Relaxed point defects in TiNb2O7 (P1)

Each is one defect in a periodic cell, named by the atoms that it adds and removes. Nearby atoms may have rearranged, and its site needn't be the most stable one. Unless it was free, the lattice is the bulk crystal's, which may come from another functional.

Ti in place of one Nb atom (Nb59O210Ti31, charge -1), loosely relaxed in r2SCAN:
300
Lattice="9.4957 4.1749 10.324 13.2947 -10.223 -0.0141 15.1887 6.0412 -10.299" pbc="T T T"
O 28.426 -3.856 -8.564
O 24.688 -3.83 -8.501
O 22.781 2.139 -8.535
O 19.01 2.153 -8.463
O 20.908 -0.455 -8.361
O 24.687 -0.468 -8.366
Nb 20.802 -4.123 -6.679
O 11.239 4.207 -6.686
O 15.398 4.161 -6.719
O 18.833 4.211 -6.686
Nb 28.39 -4.126 -6.648
Nb 15.226 2.32 -6.639
Nb 22.821 2.321 -6.641
Nb 24.607 -3.972 -6.498
O 17.105 1.786 -6.495
O 24.7 1.786 -6.498
O 13.306 1.887 -6.486
O 20.902 1.892 -6.487
Nb 11.386 2.408 -6.47
Nb 18.982 2.418 -6.458
O 26.56 -4.333 -6.409
O 22.756 -3.938 -6.396
Ti 17.132 -0.316 -6.427
Ti 24.726 -0.318 -6.431
O 15.215 0.116 -6.44
O 22.81 0.118 -6.442
O 18.995 0.163 -6.409
O 26.587 0.165 -6.413
O 20.865 5.877 -6.394
O 17.054 6.289 -6.379
Nb 18.907 6.255 -6.428
Nb 20.885 -0.364 -6.289
Nb 28.479 -0.364 -6.277
O 20.748 -2.187 -6.212
O 28.334 -2.189 -6.204
O 17.279 -2.107 -6.218
O 24.867 -2.11 -6.23
O 7.589 2.477 -4.565
O 15.185 2.481 -4.564
O 22.789 2.482 -4.566
O 20.893 -4.32 -4.469
O 24.657 -0.154 -4.494
O 17.061 -0.148 -4.492
O 11.398 2.432 -4.494
O 26.591 2.436 -4.491
O 18.994 2.453 -4.491
O 17.075 -4.364 -4.437
O 24.663 -4.36 -4.448
O 13.344 -0.101 -4.389
O 20.94 -0.097 -4.391
O 28.518 -0.1 -4.385
O 15.194 5.895 -4.448
O 18.967 5.878 -4.411
O 22.787 5.89 -4.447
Ti 17.103 -7.923 -2.714
Nb 24.699 -4.203 -2.652
Nb 13.291 -4.024 -2.7
Nb 20.885 -4.017 -2.706
Nb 9.492 -0.355 -2.701
Nb 17.101 -0.34 -2.692
Nb 24.697 -0.346 -2.693
Ti 32.284 -0.317 -2.679
Nb 7.583 2.349 -2.748
Ti 11.403 2.291 -2.715
Nb 22.779 2.349 -2.749
Ti 26.607 2.285 -2.709
Nb 30.394 2.317 -2.748
Nb 15.185 2.352 -2.747
Ti 19.003 2.355 -2.701
Nb 15.183 6.202 -2.681
Nb 22.781 6.198 -2.679
Nb 17.106 -4.205 -2.637
O 13.291 -2.096 -2.554
O 20.884 -2.09 -2.555
O 28.477 -2.1 -2.551
Ti 13.297 -0.286 -2.603
Ti 20.888 -0.277 -2.604
Ti 28.522 -0.285 -2.592
O 5.681 1.873 -2.554
O 9.507 1.868 -2.579
O 13.277 1.871 -2.555
O 17.107 1.884 -2.572
O 20.876 1.885 -2.554
O 24.705 1.869 -2.574
O 28.475 1.865 -2.552
Nb 19.001 6.156 -2.617
O 9.499 -2.195 -2.533
O 17.099 -2.183 -2.523
O 24.69 -2.19 -2.525
O 32.289 -2.136 -2.529
O 22.788 8.12 -2.539
O 7.585 0.148 -2.288
O 11.403 0.135 -2.308
O 19.003 0.143 -2.298
O 26.602 0.136 -2.298
O 30.394 0.146 -2.281
O 34.176 0.13 -2.303
O 15.187 0.155 -2.283
O 22.783 0.155 -2.284
O 13.3 -6.076 -2.174
O 17.098 -6.141 -2.166
O 20.893 -6.074 -2.175
O 11.394 4.076 -2.158
O 15.188 4.147 -2.15
O 11.396 -4.03 -2.134
O 15.2 -4.009 -2.1
O 18.992 -4.026 -2.125
O 22.793 -4.013 -2.103
O 26.582 -4.034 -2.124
O 18.996 4.116 -2.147
O 22.803 4.145 -2.149
O 26.596 4.071 -2.149
O 17.085 6.211 -2.066
O 20.899 6.193 -2.091
O 24.694 6.205 -2.077
O 13.29 -8.138 -0.473
O 17.1 -8.141 -0.473
O 1.887 0.023 -0.485
O 5.708 0.012 -0.517
O 9.484 0.022 -0.489
O 13.303 0.015 -0.517
O 17.081 0.029 -0.481
O 20.904 0.019 -0.515
O 24.678 0.02 -0.482
O 28.499 0.005 -0.514
O 32.272 0.005 -0.496
O 36.091 0.002 -0.52
O 7.593 2.084 -0.458
O 11.395 2.076 -0.48
O 15.185 2.083 -0.454
O 18.995 2.085 -0.482
O 22.789 2.079 -0.453
O 26.596 2.072 -0.471
O 34.189 2.069 -0.471
O 30.386 2.076 -0.449
O 9.5 -4.165 -0.31
O 17.095 -4.163 -0.291
O 24.686 -4.172 -0.3
O 13.3 -4.141 -0.302
O 20.897 -4.142 -0.297
O 15.187 6.076 -0.274
O 18.991 6.069 -0.278
O 22.801 6.072 -0.275
O 26.591 6.05 -0.281
O 11.4 -5.851 -0.071
O 15.199 -5.873 -0.08
O 18.996 -5.851 -0.059
O 22.793 -5.877 -0.088
O 3.798 -1.887 -0.061
O 11.392 -1.889 -0.06
O 18.991 -1.884 -0.054
O 30.385 -1.856 -0.079
O 7.605 -1.846 -0.094
O 15.2 -1.843 -0.09
O 22.794 -1.847 -0.09
O 17.091 4.346 -0.064
O 24.699 4.337 -0.063
O 24.694 8.369 -0.067
Ti 7.596 -3.624 -0.025
Ti 15.191 -3.624 -0.017
Ti 22.785 -3.626 -0.02
O 26.578 -1.895 -0.049
Nb 3.799 0.021 0.049
Ti 7.584 0.03 -0.019
Nb 11.396 0.014 0.037
Ti 15.183 0.03 -0.016
Nb 18.998 0.018 0.037
Ti 22.784 0.027 -0.016
Nb 26.598 0.008 0.04
Ti 30.399 0.018 -0.047
Nb 34.166 -0.004 0.013
O 13.29 4.365 -0.047
O 20.898 4.364 -0.045
O 28.492 4.364 -0.047
Ti 17.079 6.591 0.004
Ti 24.688 6.592 0.003
O 20.898 8.317 -0.031
Nb 9.496 -6.36 0.112
Nb 13.311 -6.354 0.136
Nb 20.898 -6.353 0.138
Ti 11.406 -3.719 0.095
Ti 19.003 -3.716 0.101
Ti 26.59 -3.723 0.108
Nb 11.384 3.864 0.136
Nb 18.984 3.876 0.12
Nb 26.588 3.86 0.142
Nb 30.4 3.861 0.15
Ti 20.907 6.492 0.12
Ti 28.499 6.503 0.123
Nb 17.088 -6.355 0.178
Nb 15.2 3.868 0.155
Nb 22.806 3.863 0.154
O 30.346 0.32 1.74
O 11.411 -3.886 1.834
O 15.182 -3.899 1.772
O 19.016 -3.883 1.84
O 22.789 -3.903 1.771
O 26.6 -3.891 1.848
O 3.814 0.345 1.846
O 7.549 0.326 1.753
O 15.144 0.328 1.755
O 22.742 0.324 1.757
O 26.605 0.35 1.842
O 11.41 0.356 1.837
O 19.013 0.36 1.837
O 17.077 6.309 1.795
O 24.682 6.31 1.793
O 13.307 -6.502 1.945
O 20.914 -6.503 1.946
O 18.991 3.723 1.947
O 20.912 6.32 1.862
O 17.093 -6.491 1.98
O 11.394 3.708 1.955
O 15.203 3.715 1.965
O 22.808 3.712 1.965
O 26.593 3.703 1.962
O 7.819 -1.881 3.577
O 15.411 -1.883 3.583
O 23.01 -1.885 3.585
O 30.597 -1.887 3.591
O 11.248 -1.832 3.612
O 18.844 -1.832 3.612
O 26.445 -1.837 3.629
Nb 15.229 -3.727 3.665
Nb 22.827 -3.727 3.664
Nb 15.102 0.047 3.67
Nb 22.702 0.046 3.672
Nb 7.5 0.052 3.671
Nb 17.125 6.496 3.683
O 24.706 -4.259 3.814
O 13.305 -4.152 3.811
O 17.109 -4.249 3.814
O 20.908 -4.152 3.815
Nb 11.388 -3.631 3.835
Nb 18.987 -3.633 3.841
Nb 18.915 0.203 3.849
O 19.004 5.961 3.827
O 15.205 6.064 3.84
O 15.211 -5.918 3.881
O 19.003 -5.871 3.913
O 22.816 -5.924 3.861
Nb 26.583 -3.636 3.852
O 13.275 -0.151 3.912
O 20.874 -0.152 3.917
O 28.471 -0.152 3.911
O 9.466 0.246 3.925
Nb 11.314 0.207 3.85
O 17.064 0.248 3.924
O 24.662 0.241 3.93
Nb 26.515 0.204 3.856
Ti 11.431 3.862 3.892
Ti 19.028 3.858 3.88
O 13.298 4.339 3.913
O 17.112 4.29 3.88
O 20.894 4.335 3.912
Nb 20.883 -6.407 4.024
Ti 17.129 -6.346 4.007
Nb 15.186 3.81 4.039
Nb 22.785 3.81 4.037
O 17.287 -8.153 4.083
O 7.447 1.991 4.108
O 15.049 1.988 4.119
O 22.649 1.987 4.119
O 11.58 2.071 4.097
O 19.18 2.069 4.089
O 15.189 -3.563 5.735
O 22.79 -3.565 5.74
O 19.001 -3.602 5.809
O 26.592 -3.608 5.825
O 11.365 4.025 5.829
O 18.957 4.019 5.823
O 17.062 -6.191 5.865
O 20.959 -6.145 5.913
O 11.374 -0.191 5.879
O 15.2 -0.158 5.853
O 18.969 -0.193 5.877
O 22.8 -0.154 5.858
O 15.239 4.073 5.936
Ti 18.984 -3.785 7.59
Nb 22.774 -3.703 7.557
Nb 15.19 0.137 7.621
Nb 11.389 3.832 7.631
Ti 20.859 -6.33 7.705
O 17.112 -4.187 7.732
O 20.875 -4.176 7.747
O 24.704 -4.174 7.736
Nb 11.409 -0.027 7.678
Nb 19.004 -0.045 7.678
Ti 15.189 3.88 7.723
O 11.404 1.987 7.793
O 15.188 2.071 7.765
O 22.779 -5.892 8.022
O 13.302 4.317 8.023
O 18.992 -1.98 8.149
O 15.208 -1.913 8.148
O 13.298 0.143 8.191
O 17.1 0.161 8.218
O 15.203 0.034 10.017
O 17.103 -1.7 10.234
Ti 22.773 -6.018 10.285
